Relaxed point defects in HfSe2 (P-3m1)

Each is one defect in a periodic cell, named by the atoms that it adds and removes. Nearby atoms may have rearranged, and its site needn't be the most stable one. Unless it was free, the lattice is the bulk crystal's, which may come from another functional.

One interstitial H atom (HHf18Se36, charge +1), loosely relaxed in r2SCAN+rVV10:
55
Lattice="11.2552 0 0 5.6276 9.7473 0 0 0 12.4141" pbc="T T T"
Hf 5.649 3.253 0.031
Hf 7.532 6.517 0.035
Hf 15.017 6.518 0.036
Se 11.284 2.19 1.433
Se 3.76 2.182 1.548
Se 7.538 2.176 1.549
Se 13.148 5.418 1.549
Se 11.277 8.678 1.546
Se 5.648 5.427 1.568
Se 9.4 5.421 1.551
Se 7.518 8.683 1.552
Se 15.03 8.692 1.552
H 11.35 2.275 2.917
Se 1.887 1.082 4.665
Se 5.637 1.083 4.654
Se 9.388 1.083 4.663
Se 3.757 4.329 4.658
Se 7.516 4.331 4.658
Se 11.265 4.332 4.662
Se 5.637 7.586 4.657
Se 9.389 7.582 4.653
Se 13.141 7.582 4.652
Hf 9.38 3.25 6.229
Hf 1.889 3.25 6.231
Hf 5.636 3.25 6.206
Hf 3.762 6.497 6.205
Hf 7.514 6.499 6.207
Hf 11.266 6.507 6.209
Hf 5.634 9.741 6.229
Hf 9.395 9.745 6.212
Hf 13.135 9.745 6.211
Se 3.763 2.162 7.77
Se 7.509 2.161 7.769
Se 11.263 2.165 7.773
Se 5.635 5.415 7.761
Se 9.39 5.418 7.766
Se 13.137 5.419 7.767
Se 7.516 8.663 7.768
Se 11.264 8.663 7.767
Se 15.011 8.662 7.768
Se 3.827 4.381 10.822
Se 7.477 4.379 10.828
Se 5.651 7.543 10.834
Se 1.87 1.111 10.877
Se 5.647 1.109 10.852
Se 9.427 1.113 10.875
Se 11.275 4.319 10.873
Se 9.395 7.593 10.853
Se 13.161 7.589 10.854
Hf 2.017 3.332 12.321
Hf 9.287 3.33 12.337
Hf 5.649 9.63 12.342
Hf 3.783 0.007 12.396
Hf 7.516 0.009 12.39
Hf 11.275 6.523 12.395

One interstitial H atom (HHf18Se36, atomic moments summing to 0.7 μB), loosely relaxed in r2SCAN+rVV10:
55
Lattice="11.2552 0 0 5.6276 9.7473 0 0 0 12.4141" pbc="T T T"
Hf 7.488 0.009 0.021
Hf 3.668 0.053 0.037
Hf 1.879 3.166 0.032
Hf 11.265 6.51 0.012
Hf 14.998 6.489 0.022
Hf 0.046 0.029 0.052
H 1.878 1.083 0.589
Se 7.494 2.185 1.534
Se 5.635 5.4 1.537
Se 9.378 5.415 1.538
Se 11.234 8.684 1.546
Se 15.039 8.689 1.55
Se 3.805 2.202 1.598
Se 11.187 2.216 1.606
Se 13.132 5.391 1.552
Se 7.509 8.585 1.613
Se 1.877 1.08 4.649
Se 5.631 1.084 4.659
Se 9.375 1.081 4.658
Se 3.755 4.329 4.658
Se 7.504 4.328 4.661
Se 11.252 4.332 4.66
Se 5.628 7.572 4.656
Se 9.38 7.573 4.657
Se 13.132 7.577 4.662
Hf 1.875 3.249 6.204
Hf 5.629 3.247 6.217
Hf 9.378 3.244 6.216
Hf 3.751 6.494 6.214
Hf 7.503 6.491 6.217
Hf 11.255 6.496 6.214
Hf 5.625 9.741 6.201
Hf 9.382 9.739 6.203
Hf 13.13 9.742 6.213
Se 3.746 2.157 7.76
Se 7.502 2.159 7.77
Se 11.259 2.157 7.761
Se 5.626 5.411 7.77
Se 9.379 5.41 7.768
Se 13.13 5.407 7.764
Se 7.502 8.665 7.761
Se 11.252 8.66 7.766
Se 15.01 8.659 7.763
Se 1.892 1.096 10.706
Se 7.504 4.338 10.816
Se 5.61 1.066 10.878
Se 9.417 1.067 10.888
Se 3.721 4.337 10.878
Se 11.281 4.331 10.873
Se 5.627 7.624 10.892
Se 9.384 7.608 10.88
Se 13.136 7.588 10.871
Hf 5.652 3.266 12.355
Hf 9.394 3.259 12.371
Hf 7.514 6.503 12.376

One interstitial S atom (Hf18SSe36, charge -2), relaxed in r2SCAN+rVV10:
55
Lattice="11.2552 0 0 5.6276 9.7473 0 0 0 12.4141" pbc="T T T"
Hf 11.256 0.009 0.673
Se 3.771 2.186 1.469
Se 7.495 2.184 1.479
Se 11.273 2.554 1.549
Se 5.631 5.401 1.478
Se 9.386 5.428 1.47
Se 13.118 5.431 1.466
Se 11.254 8.653 1.471
Se 7.825 8.508 1.561
Se 14.686 8.49 1.571
S 11.241 0.027 3.099
Se 9.05 1.247 4.646
Se 2.203 1.252 4.629
Se 5.62 7.209 4.633
Se 5.632 1.096 4.738
Se 3.772 4.321 4.726
Se 7.501 4.326 4.729
Se 11.254 4.343 4.723
Se 9.393 7.563 4.725
Se 13.119 7.565 4.734
Hf 5.627 9.743 5.527
Hf 1.895 3.245 6.279
Hf 5.628 3.245 6.298
Hf 9.367 3.237 6.288
Hf 3.759 6.503 6.298
Hf 7.493 6.491 6.29
Hf 11.253 6.485 6.257
Hf 9.382 9.739 6.294
Hf 13.132 9.74 6.308
Se 11.261 1.974 7.568
Se 15.165 8.747 7.608
Se 7.341 8.753 7.582
Se 9.38 5.409 7.826
Se 13.134 5.401 7.82
Se 11.252 8.657 7.831
Se 3.755 2.163 7.871
Se 7.501 2.167 7.876
Se 5.633 5.413 7.873
Se 11.253 4.339 10.744
Se 9.378 7.586 10.747
Se 13.135 7.588 10.744
Se 5.637 1.091 10.785
Se 7.502 4.346 10.785
Se 3.764 4.352 10.786
Se 1.725 1 11.01
Se 9.543 0.997 11.038
Se 5.628 7.776 11.043
Hf 3.757 0.009 12.316
Hf 7.504 0.006 12.328
Hf 1.884 3.249 12.306
Hf 9.388 3.263 12.322
Hf 7.515 6.509 12.331
Hf 11.261 6.509 12.316
Hf 14.999 6.502 12.329
Hf 5.637 3.259 12.356

One interstitial S atom (Hf18SSe36), loosely relaxed in r2SCAN+rVV10:
55
Lattice="11.2552 0 0 5.6276 9.7473 0 0 0 12.4141" pbc="T T T"
Hf 3.645 0.251 0.302
Se 10.988 2.147 1.482
Se 7.576 2.182 1.468
Se 5.633 5.444 1.451
Se 9.333 5.417 1.471
Se 13.075 5.426 1.487
Se 14.947 8.655 1.514
Se 7.36 8.612 1.563
Se 11.272 8.635 1.579
S 2.457 2.011 1.794
Se 4.721 2.152 1.882
Se 9.375 1.005 4.709
Se 3.746 4.26 4.697
Se 7.485 4.262 4.685
Se 11.264 4.258 4.686
Se 5.617 7.525 4.689
Se 9.375 7.536 4.701
Se 13.131 7.527 4.688
Se 1.872 0.991 4.78
Se 5.636 0.985 4.79
Hf 9.373 3.19 6.23
Hf 3.748 6.432 6.228
Hf 7.496 6.434 6.23
Hf 11.26 6.436 6.228
Hf 1.873 3.182 6.272
Hf 5.618 3.182 6.273
Hf 5.61 9.674 6.284
Hf 9.368 9.666 6.326
Hf 13.142 9.672 6.294
Se 3.747 2.112 7.835
Se 7.508 2.109 7.81
Se 11.238 2.11 7.806
Se 5.616 5.36 7.794
Se 9.374 5.357 7.779
Se 13.127 5.358 7.794
Se 7.485 8.569 7.831
Se 11.261 8.569 7.829
Se 15.008 8.572 7.826
Se 7.503 4.421 10.702
Se 11.174 4.399 10.745
Se 9.318 1.072 10.762
Se 3.699 4.299 10.844
Se 5.57 7.589 10.8
Se 13.092 7.583 10.817
Se 1.873 1.089 10.881
Se 5.526 1.07 10.88
Se 9.345 7.768 10.92
Hf 5.735 3.34 12.199
Hf 9.346 3.313 12.237
Hf 11.151 0.005 12.338
Hf 12.988 3.356 12.273
Hf 7.497 6.592 12.345
Hf 7.443 0 12.352
Hf 14.966 6.511 12.399
Hf 11.162 6.605 12.38

One interstitial S atom (Hf18SSe36, charge -1, atomic moments summing to 0.7 μB), relaxed in r2SCAN+rVV10:
55
Lattice="11.2552 0 0 5.6276 9.7473 0 0 0 12.4141" pbc="T T T"
Hf 0.109 0.077 0.602
Se 3.873 2.25 1.487
Se 7.6 2.262 1.512
Se 5.746 5.476 1.512
Se 9.485 5.492 1.495
Se 13.223 5.5 1.493
Se 11.366 8.723 1.49
Se 11.395 2.584 1.565
Se 7.927 8.604 1.562
Se 14.822 8.587 1.628
S 5.628 9.737 3.095
Se 8.964 1.149 4.633
Se 2.06 1.164 4.569
Se 5.491 7.164 4.64
Se 5.523 1.029 4.712
Se 3.66 4.253 4.709
Se 7.404 4.258 4.707
Se 11.143 4.278 4.69
Se 9.283 7.49 4.692
Se 13.016 7.5 4.714
Hf 16.777 9.676 5.595
Hf 13.014 3.205 6.247
Hf 11.145 6.424 6.223
Hf 5.501 3.168 6.265
Hf 9.251 3.183 6.277
Hf 7.393 6.403 6.279
Hf 14.892 6.435 6.301
Hf 9.295 9.646 6.257
Hf 13.026 9.662 6.293
Se 11.159 1.915 7.561
Se 7.247 8.683 7.564
Se 15.041 8.673 7.622
Se 3.636 2.085 7.816
Se 7.405 2.097 7.837
Se 5.531 5.346 7.844
Se 9.287 5.344 7.815
Se 13.008 5.326 7.806
Se 11.138 8.579 7.813
Se 5.749 1.178 10.797
Se 3.879 4.422 10.809
Se 7.601 4.406 10.8
Se 11.355 4.405 10.775
Se 9.481 7.655 10.772
Se 13.252 7.668 10.799
Se 1.848 1.079 10.993
Se 9.638 1.067 11.047
Se 5.728 7.834 11.057
Hf 3.865 0.09 12.318
Hf 1.995 3.317 12.318
Hf 9.492 3.345 12.34
Hf 7.639 6.568 12.337
Hf 11.384 6.587 12.349
Hf 7.589 0.109 12.355
Hf 5.742 3.33 12.393
Hf 3.871 6.543 12.368

One interstitial P atom (Hf18PSe36, charge -1), loosely relaxed in r2SCAN+rVV10:
55
Lattice="11.2552 0 0 5.6276 9.7473 0 0 0 12.4141" pbc="T T T"
Hf 11.217 6.48 0.013
Hf 3.645 0.121 0.233
Hf 1.935 3.157 0.171
Se 7.537 2.211 1.423
Se 5.689 5.396 1.417
Se 9.333 5.374 1.475
Se 14.956 8.623 1.507
Se 10.953 2.066 1.56
Se 13.135 5.407 1.588
Se 7.302 8.428 1.556
Se 11.245 8.658 1.592
Se 4.327 2.425 1.68
P 2.333 1.469 1.954
Se 7.49 4.326 4.649
Se 5.602 1.071 4.703
Se 9.375 1.073 4.699
Se 3.723 4.317 4.697
Se 11.258 4.311 4.678
Se 5.616 7.595 4.697
Se 9.357 7.603 4.679
Se 13.123 7.579 4.664
Se 1.852 1.068 4.85
Hf 5.619 3.251 6.228
Hf 9.361 3.256 6.222
Hf 7.497 6.483 6.22
Hf 11.244 6.498 6.202
Hf 14.994 6.49 6.221
Hf 13.114 9.743 6.229
Hf 13.107 3.244 6.306
Hf 9.368 9.735 6.31
Hf 16.852 9.737 6.306
Se 3.77 2.181 7.815
Se 7.49 2.159 7.774
Se 11.201 2.185 7.824
Se 5.611 5.414 7.772
Se 9.382 5.42 7.772
Se 13.108 5.438 7.786
Se 7.489 8.613 7.818
Se 11.264 8.636 7.795
Se 14.967 8.641 7.8
Se 7.571 4.35 10.671
Se 9.361 1.022 10.781
Se 3.679 4.306 10.833
Se 5.578 7.574 10.775
Se 5.55 1.01 10.858
Se 1.886 1.082 10.87
Se 11.338 4.323 10.884
Se 13.108 7.561 10.878
Se 9.414 7.67 10.902
Hf 5.725 3.301 12.129
Hf 9.422 3.237 12.256
Hf 7.52 6.531 12.259
Hf 7.451 0.005 12.4
Hf 3.743 6.452 12.398
Hf 16.842 9.713 12.358

One interstitial P atom (Hf18PSe36, charge +1), relaxed in r2SCAN+rVV10:
55
Lattice="11.2552 0 0 5.6276 9.7473 0 0 0 12.4141" pbc="T T T"
Hf 5.676 3.242 0.013
Hf 5.719 9.715 0.426
Se 3.832 2.152 1.545
Se 7.536 2.167 1.545
Se 5.694 5.4 1.547
Se 9.427 5.386 1.532
Se 13.18 5.402 1.536
Se 11.317 8.657 1.526
Se 7.809 8.536 1.619
Se 11.304 2.327 1.692
Se 14.869 8.578 1.686
P 0.022 0.013 3.137
Se 2.023 1.166 4.504
Se 5.585 7.43 4.509
Se 9.074 1.214 4.579
Se 11.19 4.349 4.649
Se 5.569 1.094 4.67
Se 3.707 4.351 4.66
Se 7.458 4.365 4.663
Se 9.349 7.582 4.654
Se 13.056 7.599 4.652
Hf 11.161 0.037 5.802
Hf 5.578 3.252 6.205
Hf 9.312 3.285 6.239
Hf 13.06 3.286 6.202
Hf 7.498 6.508 6.235
Hf 11.212 6.509 6.183
Hf 14.912 6.514 6.212
Hf 9.36 9.726 6.241
Hf 7.437 -0.001 6.257
Se 11.206 2.083 7.622
Se 7.339 8.747 7.613
Se 15.049 8.728 7.642
Se 3.672 2.171 7.747
Se 5.561 5.463 7.737
Se 7.451 2.175 7.793
Se 9.335 5.437 7.784
Se 13.08 5.419 7.761
Se 11.194 8.653 7.786
Se 5.694 1.093 10.829
Se 3.805 4.332 10.85
Se 7.554 4.314 10.828
Se 9.433 7.576 10.82
Se 11.324 4.287 10.875
Se 13.21 7.579 10.857
Se 1.831 1.019 10.978
Se 9.552 1.004 11.007
Se 5.682 7.677 10.995
Hf 3.819 0.004 12.355
Hf 7.535 0.019 12.373
Hf 1.974 3.236 12.399
Hf 9.389 3.24 12.38
Hf 3.826 6.472 12.407
Hf 7.57 6.468 12.371
Hf 11.309 6.499 12.405

One interstitial P atom (Hf18PSe36, atomic moments summing to 0.6 μB), loosely relaxed in r2SCAN+rVV10:
55
Lattice="11.2552 0 0 5.6276 9.7473 0 0 0 12.4141" pbc="T T T"
Hf 0.13 0.063 0.539
Se 3.865 2.21 1.517
Se 7.578 2.226 1.514
Se 5.734 5.435 1.525
Se 9.462 5.447 1.498
Se 13.222 5.464 1.504
Se 11.357 8.699 1.514
Se 11.348 2.5 1.581
Se 7.851 8.559 1.58
Se 14.944 8.619 1.663
P 0.266 0.172 3.353
Se 2.034 1.169 4.466
Se 9.024 1.141 4.602
Se 11.135 4.291 4.65
Se 5.499 7.276 4.601
Se 5.52 1.046 4.671
Se 3.654 4.285 4.685
Se 7.403 4.292 4.668
Se 9.275 7.523 4.653
Se 13.017 7.537 4.674
Hf 16.751 9.685 5.837
Hf 5.508 3.186 6.216
Hf 9.24 3.215 6.248
Hf 12.993 3.283 6.232
Hf 7.399 6.424 6.248
Hf 11.154 6.458 6.175
Hf 9.339 9.637 6.241
Hf 14.913 6.48 6.251
Hf 13.043 9.702 6.254
Se 11.16 2.014 7.613
Se 7.314 8.685 7.615
Se 3.608 2.1 7.736
Se 14.983 8.676 7.688
Se 7.398 2.119 7.813
Se 5.516 5.367 7.8
Se 9.28 5.369 7.779
Se 13.006 5.371 7.77
Se 11.145 8.591 7.786
Se 5.743 1.125 10.822
Se 3.849 4.396 10.818
Se 7.577 4.363 10.79
Se 11.357 4.372 10.806
Se 9.469 7.624 10.795
Se 13.248 7.628 10.836
Se 9.606 1.043 11.018
Se 1.861 1.056 10.979
Se 5.721 7.775 11.019
Hf 3.855 0.051 12.346
Hf 1.996 3.287 12.347
Hf 9.455 3.303 12.329
Hf 7.604 6.516 12.334
Hf 7.598 0.057 12.387
Hf 5.715 3.292 12.392
Hf 3.873 6.53 12.392
Hf 11.354 6.549 12.374

One interstitial O atom (Hf18OSe36, charge -2), relaxed in r2SCAN+rVV10:
55
Lattice="11.2552 0 0 5.6276 9.7473 0 0 0 12.4141" pbc="T T T"
Hf 11.254 0.005 1.13
Se 3.793 2.193 1.507
Se 7.475 2.192 1.514
Se 5.634 5.385 1.509
Se 9.392 5.424 1.5
Se 13.118 5.427 1.514
Se 11.259 8.648 1.519
Se 11.268 2.555 1.688
Se 7.837 8.486 1.685
Se 14.679 8.474 1.696
O 0.001 0.004 3.1
Se 2.208 1.277 4.505
Se 9.048 1.268 4.517
Se 5.62 7.198 4.512
Se 5.628 1.105 4.683
Se 3.769 4.325 4.687
Se 7.496 4.328 4.698
Se 11.253 4.368 4.689
Se 9.414 7.556 4.687
Se 13.089 7.554 4.69
Hf 0.004 0.001 5.068
Hf 5.624 3.248 6.245
Hf 9.383 3.241 6.243
Hf 13.123 3.253 6.236
Hf 7.495 6.513 6.24
Hf 14.997 6.522 6.241
Hf 9.374 9.732 6.229
Hf 13.141 9.726 6.237
Hf 11.243 6.485 6.266
Se 11.259 1.945 7.451
Se 7.32 8.778 7.461
Se 15.169 8.76 7.504
Se 3.744 2.16 7.805
Se 7.51 2.158 7.805
Se 5.628 5.427 7.805
Se 9.364 5.407 7.803
Se 13.142 5.402 7.796
Se 11.249 8.675 7.792
Se 5.639 1.074 10.824
Se 3.747 4.349 10.82
Se 7.524 4.345 10.816
Se 11.256 4.325 10.808
Se 9.377 7.588 10.806
Se 13.145 7.593 10.807
Se 1.719 0.99 11.114
Se 9.569 0.972 11.155
Se 5.627 7.806 11.163
Hf 3.746 0.02 12.376
Hf 7.513 0.018 12.387
Hf 1.887 3.232 12.371
Hf 9.392 3.238 12.376
Hf 5.644 3.264 12.35
Hf 3.763 6.5 12.378
Hf 7.504 6.512 12.372
Hf 11.266 6.506 12.367

One interstitial O atom (Hf18OSe36), loosely relaxed in r2SCAN+rVV10:
55
Lattice="11.2552 0 0 5.6276 9.7473 0 0 0 12.4141" pbc="T T T"
Hf 3.77 6.492 0.021
Hf 9.454 9.719 0.041
Hf 11.29 0.184 0.262
Hf 12.976 3.139 0.253
O 11.026 2.267 0.497
Se 7.628 2.193 1.488
Se 9.415 5.3 1.481
Se 5.656 5.396 1.54
Se 3.903 2.13 1.584
Se 13.114 5.411 1.614
Se 7.599 8.547 1.577
Se 11.318 8.626 1.557
Se 15.003 8.674 1.617
Se 11.889 1.802 2.425
Se 1.807 1.131 4.599
Se 5.604 1.11 4.634
Se 3.706 4.347 4.648
Se 5.594 7.616 4.639
Se 9.353 7.587 4.636
Se 13.1 7.601 4.641
Se 9.323 1.117 4.678
Se 7.476 4.342 4.662
Se 11.215 4.357 4.675
Hf 7.474 0.014 6.195
Hf 5.586 3.273 6.206
Hf 13.087 3.316 6.249
Hf 7.46 6.513 6.197
Hf 11.225 6.509 6.184
Hf 14.983 6.511 6.172
Hf 9.433 9.721 6.194
Hf 16.798 9.746 6.238
Hf 9.338 3.277 6.251
Se 3.693 2.152 7.729
Se 7.482 8.724 7.715
Se 7.453 2.176 7.762
Se 11.24 2.174 7.773
Se 5.586 5.438 7.759
Se 9.339 5.46 7.764
Se 13.103 5.457 7.756
Se 11.209 8.681 7.764
Se 14.955 8.673 7.758
Se 7.456 4.349 10.741
Se 9.388 0.973 10.801
Se 11.366 4.373 10.807
Se 5.64 1.052 10.852
Se 9.411 7.576 10.851
Se 13.168 7.558 10.87
Se 1.908 1.061 10.991
Se 3.669 4.277 10.975
Se 5.634 7.67 10.97
Hf 9.359 3.292 12.181
Hf 7.572 0.025 12.4
Hf 5.617 3.247 12.372
Hf 7.508 6.509 12.376
Hf 11.285 6.479 12.397

One interstitial O atom (Hf18OSe36, charge +2), relaxed in r2SCAN+rVV10:
55
Lattice="11.2552 0 0 5.6276 9.7473 0 0 0 12.4141" pbc="T T T"
Hf 11.267 6.495 0.037
Hf 0.193 0.122 0.115
Hf 3.578 0.116 0.119
Hf 1.881 3.083 0.105
O 1.867 1.142 0.737
Se 7.505 2.191 1.474
Se 5.64 5.385 1.47
Se 9.342 5.371 1.46
Se 15.021 8.668 1.542
Se 13.141 5.353 1.582
Se 7.488 8.318 1.643
Se 11.232 8.69 1.555
Se 4.101 2.334 1.656
Se 10.879 2.307 1.658
Se 1.881 1.088 4.645
Se 5.637 1.099 4.68
Se 9.372 1.1 4.689
Se 3.764 4.338 4.689
Se 7.503 4.334 4.677
Se 11.248 4.336 4.686
Se 5.628 7.574 4.689
Se 9.376 7.576 4.681
Se 13.134 7.583 4.667
Hf 0.006 0.008 6.207
Hf 3.756 0.006 6.205
Hf 5.64 3.256 6.248
Hf 13.135 3.258 6.214
Hf 7.505 6.486 6.243
Hf 11.26 6.508 6.236
Hf 14.996 6.506 6.241
Hf 13.126 9.737 6.231
Hf 9.372 3.261 6.251
Se 3.748 2.163 7.784
Se 7.504 2.151 7.795
Se 11.263 2.167 7.781
Se 5.622 5.424 7.797
Se 9.389 5.43 7.8
Se 13.127 5.411 7.788
Se 7.506 8.684 7.781
Se 11.247 8.67 7.787
Se 15.013 8.675 7.781
Se 1.881 1.065 10.53
Se 7.495 4.321 10.679
Se 9.435 0.997 10.847
Se 13.119 7.557 10.843
Se 5.57 0.997 10.866
Se 3.658 4.311 10.856
Se 11.361 4.318 10.852
Se 5.594 7.644 10.86
Se 9.427 7.653 10.876
Hf 5.65 3.263 12.231
Hf 9.372 3.258 12.216
Hf 7.517 6.5 12.261
Hf 15.008 6.509 12.408
Hf 13.139 9.729 12.4

One interstitial O atom (Hf18OSe36, charge +1, atomic moments summing to 0.7 μB), loosely relaxed in r2SCAN+rVV10:
55
Lattice="11.2552 0 0 5.6276 9.7473 0 0 0 12.4141" pbc="T T T"
Hf 3.775 6.482 0.03
Hf 9.451 9.717 0.038
Hf 11.283 0.178 0.266
Hf 12.977 3.13 0.272
O 11.026 2.26 0.501
Se 7.607 2.216 1.487
Se 9.412 5.292 1.487
Se 5.662 5.392 1.55
Se 3.901 2.137 1.589
Se 13.122 5.413 1.63
Se 7.614 8.537 1.576
Se 11.319 8.627 1.568
Se 15 8.669 1.632
Se 11.911 1.789 2.443
Se 1.808 1.136 4.602
Se 5.602 1.11 4.636
Se 3.713 4.348 4.642
Se 5.588 7.615 4.642
Se 9.359 7.589 4.631
Se 13.094 7.606 4.631
Se 9.328 1.122 4.672
Se 7.471 4.35 4.65
Se 11.211 4.356 4.675
Hf 7.478 0.014 6.19
Hf 5.588 3.278 6.203
Hf 9.327 3.282 6.247
Hf 13.09 3.327 6.249
Hf 7.464 6.517 6.194
Hf 11.229 6.513 6.185
Hf 14.969 6.509 6.17
Hf 9.429 9.721 6.195
Hf 16.79 9.746 6.238
Se 3.695 2.157 7.727
Se 7.479 8.726 7.715
Se 7.448 2.175 7.762
Se 11.233 2.185 7.765
Se 5.584 5.448 7.751
Se 9.343 5.464 7.761
Se 13.096 5.462 7.766
Se 11.213 8.688 7.76
Se 14.955 8.67 7.759
Se 7.456 4.343 10.728
Se 5.649 1.05 10.846
Se 9.387 0.96 10.799
Se 11.367 4.379 10.801
Se 9.419 7.569 10.853
Se 13.172 7.563 10.872
Se 1.91 1.061 10.989
Se 3.654 4.28 10.962
Se 5.626 7.675 10.965
Hf 9.378 3.276 12.178
Hf 7.567 0.02 12.412
Hf 5.62 3.249 12.356
Hf 7.503 6.498 12.369
Hf 11.294 6.469 12.402

One interstitial N atom (Hf18NSe36, charge -3), loosely relaxed in r2SCAN+rVV10:
55
Lattice="11.2552 0 0 5.6276 9.7473 0 0 0 12.4141" pbc="T T T"
Hf 11.255 0.003 1.154
Se 3.794 2.197 1.504
Se 7.474 2.195 1.492
Se 5.634 5.38 1.505
Se 9.394 5.425 1.494
Se 13.124 5.422 1.506
Se 11.254 8.649 1.509
Se 11.275 2.571 1.681
Se 7.857 8.484 1.667
Se 14.665 8.465 1.676
N 0.003 0.003 3.103
Se 2.223 1.285 4.527
Se 9.029 1.268 4.523
Se 5.612 7.181 4.526
Se 5.627 1.102 4.696
Se 3.771 4.325 4.692
Se 7.493 4.329 4.708
Se 11.246 4.372 4.7
Se 9.417 7.55 4.689
Se 13.092 7.561 4.701
Hf 0.004 0.002 5.051
Hf 5.623 3.247 6.249
Hf 9.382 3.219 6.237
Hf 13.122 3.247 6.239
Hf 7.483 6.527 6.234
Hf 15.006 6.524 6.249
Hf 9.361 9.729 6.235
Hf 13.152 9.738 6.247
Hf 11.247 6.491 6.286
Se 11.26 1.98 7.493
Se 15.142 8.744 7.542
Se 7.34 8.762 7.504
Se 3.741 2.154 7.81
Se 7.504 2.165 7.823
Se 5.634 5.425 7.817
Se 9.359 5.402 7.792
Se 13.141 5.405 7.808
Se 11.253 8.681 7.802
Se 5.643 1.076 10.811
Se 7.531 4.341 10.822
Se 11.265 4.335 10.796
Se 3.734 4.353 10.806
Se 9.382 7.587 10.804
Se 13.146 7.582 10.794
Se 1.742 1.006 11.069
Se 9.539 0.988 11.118
Se 5.626 7.774 11.123
Hf 5.633 3.265 12.326
Hf 3.738 0.023 12.367
Hf 7.521 0.004 12.377
Hf 1.879 3.222 12.367
Hf 9.416 3.23 12.379
Hf 3.765 6.509 12.374
Hf 7.498 6.525 12.378
Hf 11.269 6.505 12.37

One interstitial N atom (Hf18NSe36, charge -1), loosely relaxed in r2SCAN+rVV10:
55
Lattice="11.2552 0 0 5.6276 9.7473 0 0 0 12.4141" pbc="T T T"
Hf 9.381 3.224 0.071
Hf 7.494 6.506 0.064
Hf 11.252 6.492 0.067
Hf 14.978 6.481 0.117
Hf 13.096 9.727 0.12
Hf 0.023 0.001 0.344
Se 3.743 2.159 1.512
Se 13.086 5.305 1.53
Se 11.138 8.68 1.534
Se 7.484 2.179 1.621
Se 5.628 5.388 1.613
Se 9.372 5.409 1.611
Se 11.219 2.26 1.714
Se 7.573 8.578 1.718
Se 14.9 8.608 1.724
Se 7.53 4.339 4.648
Se 1.879 1.088 4.664
Se 5.651 1.092 4.656
Se 9.367 1.094 4.678
Se 3.755 4.348 4.659
Se 11.261 4.36 4.68
Se 5.63 7.578 4.688
Se 9.395 7.575 4.682
Se 13.127 7.576 4.685
Hf 11.249 0.007 6.214
Hf 5.666 3.279 6.173
Hf 9.389 3.26 6.228
Hf 13.129 3.264 6.196
Hf 7.513 6.494 6.233
Hf 15.003 6.502 6.24
Hf 9.396 9.745 6.192
Hf 13.131 9.739 6.232
Hf 11.259 6.507 6.259
Se 3.794 2.192 7.716
Se 7.506 2.176 7.764
Se 11.261 2.174 7.764
Se 5.635 5.415 7.778
Se 9.383 5.417 7.8
Se 13.135 5.403 7.794
Se 7.511 8.669 7.751
Se 11.248 8.682 7.795
Se 15.012 8.667 7.788
Se 2.429 1.402 10.217
Se 5.734 1.081 10.897
Se 7.524 4.342 10.914
Se 11.222 4.302 10.875
Se 3.809 4.424 10.908
Se 9.335 7.568 10.869
Se 13.119 7.575 10.939
Se 9.45 1.034 11.026
Se 5.621 7.662 11.022
N 1.576 0.909 11.822
Hf 3.54 0.076 12.264
Hf 1.839 3.021 12.261
Hf 5.623 3.239 12.411

One interstitial N atom (Hf18NSe36, charge +1), loosely relaxed in r2SCAN+rVV10:
55
Lattice="11.2552 0 0 5.6276 9.7473 0 0 0 12.4141" pbc="T T T"
Hf 9.527 3.098 0.175
Hf 12.922 3.096 0.173
N 11.208 1.844 0.637
Se 7.411 8.669 1.442
Se 5.591 5.399 1.524
Se 9.323 5.493 1.547
Se 13.128 5.479 1.541
Se 15.034 8.648 1.45
Se 11.219 8.658 1.534
Se 3.708 2.109 1.571
Se 7.491 2.115 1.582
Se 11.233 2.823 2.274
Se 1.899 1.118 4.696
Se 5.65 1.107 4.657
Se 9.414 1.118 4.691
Se 3.766 4.353 4.669
Se 7.544 4.35 4.668
Se 11.285 4.392 4.745
Se 5.659 7.613 4.664
Se 9.412 7.613 4.673
Se 13.152 7.611 4.667
Hf 0.025 0.018 6.247
Hf 3.784 0.029 6.216
Hf 7.518 0.024 6.213
Hf 5.65 3.282 6.208
Hf 3.782 6.523 6.211
Hf 7.528 6.521 6.217
Hf 1.912 3.278 6.276
Hf 9.384 3.276 6.272
Hf 11.281 6.57 6.263
Se 3.796 2.185 7.783
Se 7.515 2.185 7.778
Se 11.28 2.191 7.799
Se 5.65 5.433 7.762
Se 9.401 5.454 7.792
Se 13.164 5.458 7.79
Se 7.54 8.689 7.775
Se 11.282 8.716 7.806
Se 15.021 8.693 7.773
Se 5.591 7.445 10.732
Se 5.604 1.049 10.838
Se 1.936 1.06 10.756
Se 9.252 1.06 10.766
Se 9.353 7.537 10.826
Se 13.088 7.544 10.825
Se 3.659 4.209 10.911
Se 7.53 4.216 10.913
Se 11.222 4.3 10.914
Hf 16.877 9.742 12.193
Hf 3.735 6.427 12.331
Hf 5.604 3.209 12.398
Hf 7.472 6.424 12.351
Hf 11.234 6.479 12.397
Hf 9.36 9.713 12.377
Hf 13.133 9.711 12.392
